Relaxed structures from a DFT study of the reaction Si2Cl6(g) → Si2Cl5* + Cl* (dissociative adsorption; the two halves go to the two atoms of one dimer) at whichever two nearby dimer atoms give the lowest path (bare Si and bare Si) on clean Si(001)-2×1

They can include metastable forms and reference structures, such as a clean host or a free molecule. Learned potentials proposed many of the starting structures, and made any amorphous part.

A slab (Cl6H32Si114), relaxed in r2SCAN+rVV10 with the first 64 atoms held:
152
Lattice="15.3748 0 0 0 15.3748 0 0 0 27.5" pbc="T T F"
H 1.922 0.789 6
H 5.766 0.789 6
H 9.609 0.789 6
H 13.453 0.789 6
H 1.922 3.055 6
H 5.766 3.055 6
H 9.609 3.055 6
H 13.453 3.055 6
H 1.922 4.633 6
H 5.766 4.633 6
H 9.609 4.633 6
H 13.453 4.633 6
H 1.922 6.899 6
H 5.766 6.899 6
H 9.609 6.899 6
H 13.453 6.899 6
H 1.922 8.476 6
H 5.766 8.476 6
H 9.609 8.476 6
H 13.453 8.476 6
H 1.922 10.742 6
H 5.766 10.742 6
H 9.609 10.742 6
H 13.453 10.742 6
H 1.922 12.32 6
H 5.766 12.32 6
H 9.609 12.32 6
H 13.453 12.32 6
H 1.922 14.586 6
H 5.766 14.586 6
H 9.609 14.586 6
H 13.453 14.586 6
Si 1.922 1.922 6.968
Si 5.766 1.922 6.968
Si 9.609 1.922 6.968
Si 13.453 1.922 6.968
Si 1.922 5.766 6.968
Si 5.766 5.766 6.968
Si 9.609 5.766 6.968
Si 13.453 5.766 6.968
Si 1.922 9.609 6.968
Si 5.766 9.609 6.968
Si 9.609 9.609 6.968
Si 13.453 9.609 6.968
Si 1.922 13.453 6.968
Si 5.766 13.453 6.968
Si 9.609 13.453 6.968
Si 13.453 13.453 6.968
Si 0 1.922 8.327
Si 3.844 1.922 8.327
Si 7.687 1.922 8.327
Si 11.531 1.922 8.327
Si 0 5.766 8.327
Si 3.844 5.766 8.327
Si 7.687 5.766 8.327
Si 11.531 5.766 8.327
Si 0 9.609 8.327
Si 3.844 9.609 8.327
Si 7.687 9.609 8.327
Si 11.531 9.609 8.327
Si 0 13.453 8.327
Si 3.844 13.453 8.327
Si 7.687 13.453 8.327
Si 11.531 13.453 8.327
Si 3.857 -0.001 9.685
Si 7.624 0 9.68
Si 11.548 0 9.687
Si 15.308 0 9.683
Si 3.905 3.846 9.685
Si 7.67 3.842 9.682
Si 11.594 3.843 9.68
Si 15.359 3.846 9.689
Si 3.862 7.685 9.684
Si 7.624 7.688 9.68
Si 11.546 7.687 9.684
Si 15.31 7.687 9.682
Si 3.91 11.531 9.682
Si 7.675 11.531 9.685
Si 11.594 11.533 9.68
Si 15.359 11.53 9.688
Si 9.577 -0.001 10.94
Si 9.638 3.84 10.937
Si 1.893 7.681 10.936
Si 9.577 7.689 10.94
Si 1.957 11.529 10.943
Si 9.643 11.528 10.944
Si 1.887 15.372 10.942
Si 1.954 3.852 10.953
Si 13.424 0.002 11.146
Si 5.795 3.843 11.139
Si 13.478 3.842 11.14
Si 5.739 7.686 11.14
Si 13.423 7.689 11.141
Si 5.798 11.53 11.139
Si 13.477 11.538 11.138
Si 5.738 15.373 11.137
Si 1.92 1.922 12.266
Si 9.608 1.921 12.268
Si 1.916 5.778 12.291
Si 9.602 5.762 12.257
Si 1.93 9.598 12.259
Si 9.614 9.607 12.275
Si 1.92 13.45 12.274
Si 9.608 13.453 12.268
Si 5.77 1.919 12.543
Si 5.774 5.765 12.548
Si 13.442 5.764 12.544
Si 5.776 9.607 12.547
Si 13.443 9.617 12.541
Si 5.766 13.452 12.545
Si 13.451 1.925 12.556
Si 13.451 13.455 12.556
Si 0.109 1.823 13.805
Si 7.792 1.815 13.804
Si 3.742 2.019 13.79
Si 11.422 2.035 13.807
Si 3.755 5.655 13.814
Si 11.41 5.662 13.784
Si 0.08 5.867 13.813
Si 7.799 5.875 13.804
Si 0.101 9.524 13.767
Si 7.798 9.495 13.809
Si 3.749 9.711 13.797
Si 11.428 9.721 13.814
Si 3.742 13.339 13.803
Si 11.421 13.353 13.806
Si 0.104 13.561 13.813
Si 7.791 13.56 13.8
Si 10.529 0.006 14.538
Si 8.678 3.844 14.537
Si 2.893 7.684 14.549
Si 10.546 7.692 14.548
Si 0.991 11.531 14.544
Si 8.673 11.53 14.533
Si 2.862 15.368 14.537
Si 0.988 3.852 14.552
Si 0.624 7.712 15.211
Si 0.638 0.005 15.261
Si 8.304 -0.001 15.263
Si 3.226 3.828 15.255
Si 10.903 3.856 15.259
Si 8.316 7.684 15.277
Si 3.224 11.524 15.263
Si 10.893 11.538 15.262
Cl 13.015 6.918 16.905
Cl 14.052 10.128 17.079
Cl 1.345 5.702 17.92
Si 14.081 8.296 17.996
Cl 2.323 8.952 18.029
Si 0.881 7.594 18.55
Cl 13.021 8.533 19.727
Cl 0.944 7.508 20.595

A slab (Cl6H32Si114), relaxed in r2SCAN+rVV10 with the first 64 atoms held:
152
Lattice="15.3748 0 0 0 15.3748 0 0 0 27.5" pbc="T T F"
H 1.922 0.789 6
H 5.766 0.789 6
H 9.609 0.789 6
H 13.453 0.789 6
H 1.922 3.055 6
H 5.766 3.055 6
H 9.609 3.055 6
H 13.453 3.055 6
H 1.922 4.633 6
H 5.766 4.633 6
H 9.609 4.633 6
H 13.453 4.633 6
H 1.922 6.899 6
H 5.766 6.899 6
H 9.609 6.899 6
H 13.453 6.899 6
H 1.922 8.476 6
H 5.766 8.476 6
H 9.609 8.476 6
H 13.453 8.476 6
H 1.922 10.742 6
H 5.766 10.742 6
H 9.609 10.742 6
H 13.453 10.742 6
H 1.922 12.32 6
H 5.766 12.32 6
H 9.609 12.32 6
H 13.453 12.32 6
H 1.922 14.586 6
H 5.766 14.586 6
H 9.609 14.586 6
H 13.453 14.586 6
Si 1.922 1.922 6.968
Si 5.766 1.922 6.968
Si 9.609 1.922 6.968
Si 13.453 1.922 6.968
Si 1.922 5.766 6.968
Si 5.766 5.766 6.968
Si 9.609 5.766 6.968
Si 13.453 5.766 6.968
Si 1.922 9.609 6.968
Si 5.766 9.609 6.968
Si 9.609 9.609 6.968
Si 13.453 9.609 6.968
Si 1.922 13.453 6.968
Si 5.766 13.453 6.968
Si 9.609 13.453 6.968
Si 13.453 13.453 6.968
Si 0 1.922 8.327
Si 3.844 1.922 8.327
Si 7.687 1.922 8.327
Si 11.531 1.922 8.327
Si 0 5.766 8.327
Si 3.844 5.766 8.327
Si 7.687 5.766 8.327
Si 11.531 5.766 8.327
Si 0 9.609 8.327
Si 3.844 9.609 8.327
Si 7.687 9.609 8.327
Si 11.531 9.609 8.327
Si 0 13.453 8.327
Si 3.844 13.453 8.327
Si 7.687 13.453 8.327
Si 11.531 13.453 8.327
Si 3.861 0 9.686
Si 7.623 0 9.684
Si 11.545 0 9.684
Si 15.31 0 9.681
Si 3.908 3.844 9.684
Si 7.67 3.843 9.686
Si 11.595 3.844 9.682
Si 15.359 3.843 9.683
Si 3.86 7.687 9.686
Si 7.623 7.688 9.683
Si 11.547 7.686 9.683
Si 15.31 7.688 9.68
Si 3.907 11.531 9.683
Si 7.671 11.531 9.686
Si 11.597 11.531 9.68
Si 15.36 11.531 9.684
Si 1.89 0.003 10.938
Si 1.952 3.844 10.94
Si 9.64 3.841 10.94
Si 1.889 7.69 10.938
Si 9.579 7.683 10.939
Si 1.953 11.532 10.942
Si 9.643 11.53 10.937
Si 9.578 15.371 10.943
Si 5.737 0.002 11.146
Si 13.422 0 11.139
Si 5.794 3.844 11.146
Si 13.483 3.844 11.14
Si 5.737 7.688 11.143
Si 13.423 7.687 11.139
Si 5.794 11.533 11.144
Si 13.484 11.53 11.14
Si 1.919 1.923 12.268
Si 9.611 1.919 12.268
Si 1.916 5.767 12.263
Si 9.61 5.762 12.268
Si 1.919 9.61 12.269
Si 9.614 9.605 12.259
Si 9.611 13.448 12.27
Si 1.918 13.457 12.265
Si 13.453 1.922 12.547
Si 13.457 5.766 12.547
Si 13.455 9.608 12.548
Si 13.449 13.452 12.546
Si 5.765 1.923 12.56
Si 5.764 5.767 12.553
Si 5.766 9.611 12.553
Si 5.767 13.454 12.554
Si 0.103 1.815 13.803
Si 7.799 1.811 13.808
Si 3.731 2.039 13.809
Si 11.428 2.027 13.801
Si 3.726 5.667 13.792
Si 11.43 5.656 13.798
Si 0.107 5.88 13.805
Si 7.795 5.87 13.806
Si 0.104 9.489 13.806
Si 7.804 9.505 13.789
Si 3.733 9.719 13.8
Si 11.427 9.724 13.799
Si 11.426 13.337 13.807
Si 3.732 13.358 13.8
Si 0.1 13.563 13.796
Si 7.799 13.555 13.805
Si 2.842 0.01 14.54
Si 0.98 3.848 14.537
Si 8.685 3.841 14.541
Si 10.555 7.69 14.524
Si 0.973 11.528 14.522
Si 8.685 11.527 14.548
Si 10.552 15.37 14.538
Si 2.853 7.695 14.556
Si 8.336 7.693 15.244
Si 3.189 11.539 15.239
Si 0.616 -0.001 15.264
Si 10.912 3.843 15.261
Si 3.204 3.859 15.26
Si 0.617 7.685 15.29
Si 10.916 11.527 15.283
Si 8.329 15.368 15.263
Cl 4.945 7.495 17.006
Cl 6.521 11.385 17.011
Cl 2.976 9.6 18.647
Si 4.783 8.683 18.668
Si 6.502 10.265 18.725
Cl 8.292 9.337 18.937
Cl 4.958 7.517 20.321
Cl 6.159 11.493 20.305

A slab (Cl6H32Si114), relaxed in r2SCAN+rVV10 with the first 64 atoms held:
152
Lattice="15.3748 0 0 0 15.3748 0 0 0 27.5" pbc="T T F"
H 1.922 0.789 6
H 5.766 0.789 6
H 9.609 0.789 6
H 13.453 0.789 6
H 1.922 3.055 6
H 5.766 3.055 6
H 9.609 3.055 6
H 13.453 3.055 6
H 1.922 4.633 6
H 5.766 4.633 6
H 9.609 4.633 6
H 13.453 4.633 6
H 1.922 6.899 6
H 5.766 6.899 6
H 9.609 6.899 6
H 13.453 6.899 6
H 1.922 8.476 6
H 5.766 8.476 6
H 9.609 8.476 6
H 13.453 8.476 6
H 1.922 10.742 6
H 5.766 10.742 6
H 9.609 10.742 6
H 13.453 10.742 6
H 1.922 12.32 6
H 5.766 12.32 6
H 9.609 12.32 6
H 13.453 12.32 6
H 1.922 14.586 6
H 5.766 14.586 6
H 9.609 14.586 6
H 13.453 14.586 6
Si 1.922 1.922 6.968
Si 5.766 1.922 6.968
Si 9.609 1.922 6.968
Si 13.453 1.922 6.968
Si 1.922 5.766 6.968
Si 5.766 5.766 6.968
Si 9.609 5.766 6.968
Si 13.453 5.766 6.968
Si 1.922 9.609 6.968
Si 5.766 9.609 6.968
Si 9.609 9.609 6.968
Si 13.453 9.609 6.968
Si 1.922 13.453 6.968
Si 5.766 13.453 6.968
Si 9.609 13.453 6.968
Si 13.453 13.453 6.968
Si 0 1.922 8.327
Si 3.844 1.922 8.327
Si 7.687 1.922 8.327
Si 11.531 1.922 8.327
Si 0 5.766 8.327
Si 3.844 5.766 8.327
Si 7.687 5.766 8.327
Si 11.531 5.766 8.327
Si 0 9.609 8.327
Si 3.844 9.609 8.327
Si 7.687 9.609 8.327
Si 11.531 9.609 8.327
Si 0 13.453 8.327
Si 3.844 13.453 8.327
Si 7.687 13.453 8.327
Si 11.531 13.453 8.327
Si 3.858 0 9.684
Si 7.624 0.001 9.681
Si 11.548 0 9.686
Si 15.309 0 9.684
Si 3.909 3.844 9.682
Si 7.671 3.843 9.683
Si 11.595 3.844 9.683
Si 15.358 3.843 9.686
Si 3.859 7.687 9.684
Si 7.623 7.688 9.68
Si 11.548 7.688 9.686
Si 15.31 7.688 9.682
Si 3.909 11.531 9.682
Si 7.674 11.531 9.684
Si 11.596 11.531 9.684
Si 15.358 11.531 9.686
Si 1.889 -0.001 10.942
Si 9.578 0.001 10.94
Si 1.954 3.842 10.94
Si 9.639 3.842 10.939
Si 1.89 7.685 10.939
Si 9.576 7.689 10.937
Si 1.954 11.53 10.94
Si 9.641 11.531 10.943
Si 5.736 0.001 11.139
Si 13.424 0.002 11.146
Si 5.796 3.844 11.14
Si 13.482 3.844 11.145
Si 5.737 7.687 11.139
Si 13.425 7.689 11.143
Si 5.797 11.53 11.14
Si 13.482 11.532 11.145
Si 1.924 1.921 12.268
Si 9.609 1.922 12.269
Si 1.923 5.763 12.268
Si 9.602 5.765 12.259
Si 1.925 9.607 12.265
Si 9.608 9.609 12.269
Si 1.922 13.451 12.269
Si 9.607 13.455 12.267
Si 5.767 1.922 12.547
Si 5.772 5.766 12.547
Si 5.772 9.607 12.548
Si 5.765 13.454 12.545
Si 13.452 1.923 12.558
Si 13.452 5.767 12.552
Si 13.454 9.61 12.555
Si 13.453 13.454 12.556
Si 0.111 1.815 13.806
Si 7.793 1.816 13.803
Si 3.74 2.03 13.802
Si 11.422 2.037 13.811
Si 3.744 5.657 13.798
Si 11.412 5.666 13.783
Si 0.107 5.868 13.805
Si 7.797 5.882 13.806
Si 0.112 9.501 13.802
Si 7.795 9.49 13.808
Si 3.744 9.718 13.797
Si 11.421 9.719 13.8
Si 3.74 13.344 13.802
Si 11.421 13.356 13.804
Si 0.108 13.556 13.809
Si 7.789 13.563 13.799
Si 2.861 0 14.539
Si 10.532 0.008 14.543
Si 0.997 3.843 14.544
Si 8.671 3.849 14.536
Si 2.866 7.687 14.527
Si 1 11.527 14.54
Si 8.664 11.528 14.525
Si 10.546 7.694 14.56
Si 10.882 11.536 15.246
Si 0.636 -0.001 15.262
Si 8.305 0.001 15.263
Si 3.226 3.845 15.262
Si 10.896 3.861 15.258
Si 0.646 7.686 15.251
Si 8.307 7.686 15.293
Si 3.226 11.528 15.263
Cl 12.437 7.346 17.013
Cl 13.953 10.325 17.257
Si 12.879 8.917 18.262
Cl 11.145 9.723 18.935
Cl 0.42 7.162 19.313
Si 14.133 8.077 20.034
Cl 12.994 6.741 21.057
Cl 14.656 9.621 21.248

A slab (Cl6H32Si114), relaxed in r2SCAN+rVV10 with the first 64 atoms held:
152
Lattice="15.3748 0 0 0 15.3748 0 0 0 27.5" pbc="T T F"
H 1.922 0.789 6
H 5.766 0.789 6
H 9.609 0.789 6
H 13.453 0.789 6
H 1.922 3.055 6
H 5.766 3.055 6
H 9.609 3.055 6
H 13.453 3.055 6
H 1.922 4.633 6
H 5.766 4.633 6
H 9.609 4.633 6
H 13.453 4.633 6
H 1.922 6.899 6
H 5.766 6.899 6
H 9.609 6.899 6
H 13.453 6.899 6
H 1.922 8.476 6
H 5.766 8.476 6
H 9.609 8.476 6
H 13.453 8.476 6
H 1.922 10.742 6
H 5.766 10.742 6
H 9.609 10.742 6
H 13.453 10.742 6
H 1.922 12.32 6
H 5.766 12.32 6
H 9.609 12.32 6
H 13.453 12.32 6
H 1.922 14.586 6
H 5.766 14.586 6
H 9.609 14.586 6
H 13.453 14.586 6
Si 1.922 1.922 6.968
Si 5.766 1.922 6.968
Si 9.609 1.922 6.968
Si 13.453 1.922 6.968
Si 1.922 5.766 6.968
Si 5.766 5.766 6.968
Si 9.609 5.766 6.968
Si 13.453 5.766 6.968
Si 1.922 9.609 6.968
Si 5.766 9.609 6.968
Si 9.609 9.609 6.968
Si 13.453 9.609 6.968
Si 1.922 13.453 6.968
Si 5.766 13.453 6.968
Si 9.609 13.453 6.968
Si 13.453 13.453 6.968
Si 0 1.922 8.327
Si 3.844 1.922 8.327
Si 7.687 1.922 8.327
Si 11.531 1.922 8.327
Si 0 5.766 8.327
Si 3.844 5.766 8.327
Si 7.687 5.766 8.327
Si 11.531 5.766 8.327
Si 0 9.609 8.327
Si 3.844 9.609 8.327
Si 7.687 9.609 8.327
Si 11.531 9.609 8.327
Si 0 13.453 8.327
Si 3.844 13.453 8.327
Si 7.687 13.453 8.327
Si 11.531 13.453 8.327
Si 3.862 0 9.689
Si 7.624 0.001 9.686
Si 11.545 0 9.689
Si 15.311 0.001 9.684
Si 3.902 3.841 9.678
Si 7.672 3.842 9.685
Si 11.594 3.844 9.684
Si 15.357 3.843 9.683
Si 3.857 7.688 9.684
Si 7.629 7.687 9.678
Si 11.562 7.689 9.678
Si 15.312 7.687 9.681
Si 3.903 11.532 9.68
Si 7.671 11.532 9.687
Si 11.588 11.53 9.688
Si 15.354 11.532 9.683
Si 1.892 0.001 10.944
Si 1.95 3.843 10.939
Si 9.639 3.844 10.946
Si 1.889 7.686 10.942
Si 9.592 7.691 10.922
Si 1.948 11.533 10.938
Si 9.576 0.002 10.95
Si 9.632 11.53 10.956
Si 13.424 0.002 11.145
Si 5.788 3.833 11.131
Si 13.483 3.844 11.141
Si 5.741 7.687 11.132
Si 13.432 7.686 11.144
Si 5.79 11.539 11.137
Si 13.48 11.531 11.142
Si 5.74 0 11.151
Si 9.655 5.779 12.242
Si 1.926 1.924 12.27
Si 9.614 1.924 12.28
Si 1.922 5.761 12.268
Si 1.917 9.613 12.263
Si 9.64 9.596 12.26
Si 1.925 13.453 12.268
Si 9.61 13.455 12.283
Si 5.744 5.757 12.525
Si 5.743 9.612 12.534
Si 5.766 1.924 12.561
Si 13.453 1.925 12.554
Si 13.455 5.761 12.55
Si 13.455 9.611 12.551
Si 5.767 13.452 12.562
Si 13.456 13.453 12.551
Si 7.803 5.778 13.71
Si 0.11 1.819 13.803
Si 7.801 1.813 13.812
Si 3.735 2.035 13.813
Si 11.429 2.041 13.817
Si 3.733 5.654 13.803
Si 11.419 5.683 13.788
Si 0.108 5.871 13.805
Si 0.107 9.498 13.806
Si 7.786 9.581 13.753
Si 3.726 9.719 13.797
Si 11.418 9.679 13.789
Si 3.734 13.344 13.809
Si 11.432 13.356 13.81
Si 0.11 13.555 13.803
Si 7.795 13.566 13.825
Si 2.849 0.001 14.543
Si 0.997 3.846 14.543
Si 2.849 7.686 14.528
Si 0.995 11.525 14.541
Si 10.551 0.011 14.552
Si 8.719 3.815 14.589
Si 8.73 11.561 14.559
Si 8.487 7.666 14.94
Si 10.9 7.68 14.934
Si 10.947 11.515 15.242
Si 0.624 0 15.257
Si 8.323 0.008 15.272
Si 3.221 3.849 15.28
Si 10.96 3.866 15.28
Si 0.629 7.684 15.27
Si 3.22 11.526 15.27
Cl 5.45 7.905 16.812
Cl 11.628 7.691 16.881
Si 7.493 7.636 17.045
Cl 7.003 4.065 17.062
Cl 8.21 9.14 18.24
Si 7.643 5.636 18.26
Cl 9.545 5.245 18.839
Cl 6.411 5.69 19.875

A slab (Cl6H32Si114), relaxed in r2SCAN+rVV10 with the first 64 atoms held:
152
Lattice="15.3748 0 0 0 15.3748 0 0 0 27.5" pbc="T T F"
H 1.922 0.789 6
H 5.766 0.789 6
H 9.609 0.789 6
H 13.453 0.789 6
H 1.922 3.055 6
H 5.766 3.055 6
H 9.609 3.055 6
H 13.453 3.055 6
H 1.922 4.633 6
H 5.766 4.633 6
H 9.609 4.633 6
H 13.453 4.633 6
H 1.922 6.899 6
H 5.766 6.899 6
H 9.609 6.899 6
H 13.453 6.899 6
H 1.922 8.476 6
H 5.766 8.476 6
H 9.609 8.476 6
H 13.453 8.476 6
H 1.922 10.742 6
H 5.766 10.742 6
H 9.609 10.742 6
H 13.453 10.742 6
H 1.922 12.32 6
H 5.766 12.32 6
H 9.609 12.32 6
H 13.453 12.32 6
H 1.922 14.586 6
H 5.766 14.586 6
H 9.609 14.586 6
H 13.453 14.586 6
Si 1.922 1.922 6.968
Si 5.766 1.922 6.968
Si 9.609 1.922 6.968
Si 13.453 1.922 6.968
Si 1.922 5.766 6.968
Si 5.766 5.766 6.968
Si 9.609 5.766 6.968
Si 13.453 5.766 6.968
Si 1.922 9.609 6.968
Si 5.766 9.609 6.968
Si 9.609 9.609 6.968
Si 13.453 9.609 6.968
Si 1.922 13.453 6.968
Si 5.766 13.453 6.968
Si 9.609 13.453 6.968
Si 13.453 13.453 6.968
Si 0 1.922 8.327
Si 3.844 1.922 8.327
Si 7.687 1.922 8.327
Si 11.531 1.922 8.327
Si 0 5.766 8.327
Si 3.844 5.766 8.327
Si 7.687 5.766 8.327
Si 11.531 5.766 8.327
Si 0 9.609 8.327
Si 3.844 9.609 8.327
Si 7.687 9.609 8.327
Si 11.531 9.609 8.327
Si 0 13.453 8.327
Si 3.844 13.453 8.327
Si 7.687 13.453 8.327
Si 11.531 13.453 8.327
Si 3.863 0 9.69
Si 7.624 0 9.686
Si 11.544 0 9.688
Si 15.31 -0.001 9.683
Si 3.903 3.842 9.681
Si 7.67 3.843 9.687
Si 11.588 3.845 9.688
Si 15.355 3.842 9.682
Si 3.858 7.687 9.685
Si 7.629 7.688 9.679
Si 11.561 7.686 9.678
Si 15.313 7.688 9.681
Si 3.903 11.533 9.679
Si 7.672 11.533 9.685
Si 11.593 11.531 9.684
Si 15.358 11.532 9.683
Si 1.89 0 10.942
Si 1.948 3.841 10.938
Si 1.89 7.688 10.943
Si 9.592 7.685 10.923
Si 1.951 11.533 10.939
Si 9.638 11.533 10.947
Si 9.631 3.845 10.955
Si 9.576 15.372 10.951
Si 5.79 3.835 11.138
Si 13.481 3.843 11.141
Si 5.741 7.687 11.133
Si 13.432 7.689 11.142
Si 5.789 11.542 11.133
Si 13.483 11.531 11.14
Si 13.424 15.372 11.143
Si 5.741 0 11.152
Si 9.654 9.598 12.242
Si 1.921 1.922 12.268
Si 9.61 1.92 12.282
Si 1.917 5.761 12.264
Si 9.639 5.778 12.259
Si 1.922 9.613 12.267
Si 1.922 13.453 12.269
Si 9.612 13.452 12.283
Si 13.456 1.921 12.549
Si 5.743 5.762 12.535
Si 13.455 5.763 12.547
Si 5.744 9.617 12.527
Si 13.454 9.613 12.549
Si 5.768 1.922 12.566
Si 13.451 13.45 12.551
Si 5.768 13.451 12.563
Si 7.803 9.597 13.711
Si 0.106 1.816 13.804
Si 7.799 1.804 13.828
Si 3.732 2.033 13.809
Si 11.432 2.02 13.807
Si 3.726 5.657 13.798
Si 11.42 5.696 13.785
Si 7.787 5.79 13.755
Si 0.105 5.873 13.805
Si 0.106 9.501 13.803
Si 3.732 9.721 13.802
Si 11.419 9.692 13.786
Si 3.734 13.345 13.81
Si 11.43 13.333 13.816
Si 0.105 13.557 13.803
Si 7.803 13.558 13.817
Si 2.844 0.001 14.541
Si 0.991 3.845 14.54
Si 2.85 7.69 14.529
Si 0.991 11.528 14.54
Si 8.735 3.81 14.56
Si 8.714 11.556 14.604
Si 10.557 15.363 14.551
Si 8.49 7.707 14.938
Si 10.904 7.694 14.929
Si 10.953 3.861 15.239
Si 3.216 3.849 15.27
Si 0.629 7.688 15.266
Si 3.215 11.529 15.27
Si 10.962 11.507 15.28
Si 0.619 15.373 15.263
Si 8.332 15.364 15.275
Cl 5.458 7.531 16.828
Cl 11.642 7.677 16.872
Si 7.508 7.749 17.048
Cl 7.09 11.332 17.085
Cl 8.2 6.229 18.236
Si 7.714 9.741 18.272
Cl 9.625 10.099 18.838
Cl 6.494 9.706 19.895

A slab (Cl6H32Si114), relaxed in r2SCAN+rVV10 with the first 64 atoms held:
152
Lattice="15.3748 0 0 0 15.3748 0 0 0 27.5" pbc="T T F"
H 1.922 0.789 6
H 5.766 0.789 6
H 9.609 0.789 6
H 13.453 0.789 6
H 1.922 3.055 6
H 5.766 3.055 6
H 9.609 3.055 6
H 13.453 3.055 6
H 1.922 4.633 6
H 5.766 4.633 6
H 9.609 4.633 6
H 13.453 4.633 6
H 1.922 6.899 6
H 5.766 6.899 6
H 9.609 6.899 6
H 13.453 6.899 6
H 1.922 8.476 6
H 5.766 8.476 6
H 9.609 8.476 6
H 13.453 8.476 6
H 1.922 10.742 6
H 5.766 10.742 6
H 9.609 10.742 6
H 13.453 10.742 6
H 1.922 12.32 6
H 5.766 12.32 6
H 9.609 12.32 6
H 13.453 12.32 6
H 1.922 14.586 6
H 5.766 14.586 6
H 9.609 14.586 6
H 13.453 14.586 6
Si 1.922 1.922 6.968
Si 5.766 1.922 6.968
Si 9.609 1.922 6.968
Si 13.453 1.922 6.968
Si 1.922 5.766 6.968
Si 5.766 5.766 6.968
Si 9.609 5.766 6.968
Si 13.453 5.766 6.968
Si 1.922 9.609 6.968
Si 5.766 9.609 6.968
Si 9.609 9.609 6.968
Si 13.453 9.609 6.968
Si 1.922 13.453 6.968
Si 5.766 13.453 6.968
Si 9.609 13.453 6.968
Si 13.453 13.453 6.968
Si 0 1.922 8.327
Si 3.844 1.922 8.327
Si 7.687 1.922 8.327
Si 11.531 1.922 8.327
Si 0 5.766 8.327
Si 3.844 5.766 8.327
Si 7.687 5.766 8.327
Si 11.531 5.766 8.327
Si 0 9.609 8.327
Si 3.844 9.609 8.327
Si 7.687 9.609 8.327
Si 11.531 9.609 8.327
Si 0 13.453 8.327
Si 3.844 13.453 8.327
Si 7.687 13.453 8.327
Si 11.531 13.453 8.327
Si 3.861 0 9.689
Si 7.624 0.001 9.685
Si 11.544 0 9.69
Si 15.31 0 9.685
Si 3.902 3.842 9.678
Si 7.673 3.842 9.684
Si 11.594 3.843 9.684
Si 15.357 3.842 9.684
Si 3.858 7.687 9.684
Si 7.631 7.687 9.678
Si 11.562 7.689 9.678
Si 15.312 7.687 9.681
Si 3.903 11.533 9.679
Si 7.671 11.532 9.686
Si 11.588 11.53 9.689
Si 15.354 11.533 9.684
Si 1.89 0.001 10.944
Si 1.95 3.842 10.939
Si 9.639 3.842 10.946
Si 1.89 7.686 10.941
Si 9.593 7.689 10.924
Si 1.949 11.534 10.937
Si 9.575 0.001 10.95
Si 9.632 11.529 10.956
Si 5.74 0.001 11.148
Si 13.423 0.001 11.147
Si 5.789 3.834 11.129
Si 13.483 3.843 11.143
Si 5.742 7.686 11.131
Si 13.432 7.687 11.145
Si 5.79 11.538 11.134
Si 13.479 11.533 11.145
Si 9.655 5.776 12.242
Si 1.925 1.924 12.271
Si 9.61 1.923 12.28
Si 1.922 5.762 12.267
Si 1.92 9.613 12.261
Si 9.64 9.596 12.26
Si 1.925 13.452 12.269
Si 9.607 13.454 12.284
Si 5.745 5.758 12.525
Si 5.744 9.611 12.531
Si 5.768 1.926 12.558
Si 13.45 1.923 12.557
Si 13.454 5.761 12.551
Si 13.455 9.613 12.553
Si 5.767 13.452 12.556
Si 13.453 13.455 12.557
Si 7.804 5.777 13.709
Si 0.108 1.818 13.806
Si 7.8 1.819 13.81
Si 3.74 2.036 13.81
Si 11.423 2.04 13.819
Si 3.734 5.656 13.8
Si 11.419 5.681 13.788
Si 0.108 5.872 13.804
Si 0.111 9.5 13.803
Si 7.785 9.582 13.752
Si 3.729 9.719 13.796
Si 11.417 9.682 13.79
Si 3.74 13.344 13.807
Si 11.425 13.358 13.815
Si 0.111 13.557 13.805
Si 7.789 13.57 13.824
Si 2.862 0.002 14.539
Si 10.532 0.013 14.548
Si 0.995 3.846 14.542
Si 2.853 7.687 14.527
Si 0.999 11.527 14.54
Si 8.708 3.819 14.613
Si 8.721 11.564 14.558
Si 8.489 7.666 14.936
Si 10.902 7.681 14.93
Si 10.934 11.517 15.245
Si 0.64 0 15.255
Si 8.306 0.011 15.274
Si 3.221 3.85 15.273
Si 10.961 3.866 15.284
Si 0.632 7.686 15.267
Si 3.225 11.527 15.268
Cl 5.454 7.808 16.828
Cl 11.637 7.697 16.874
Si 7.506 7.607 17.044
Cl 7.121 4.011 17.061
Cl 8.187 9.121 18.245
Si 7.723 5.608 18.258
Cl 9.632 5.262 18.837
Cl 6.488 5.617 19.87
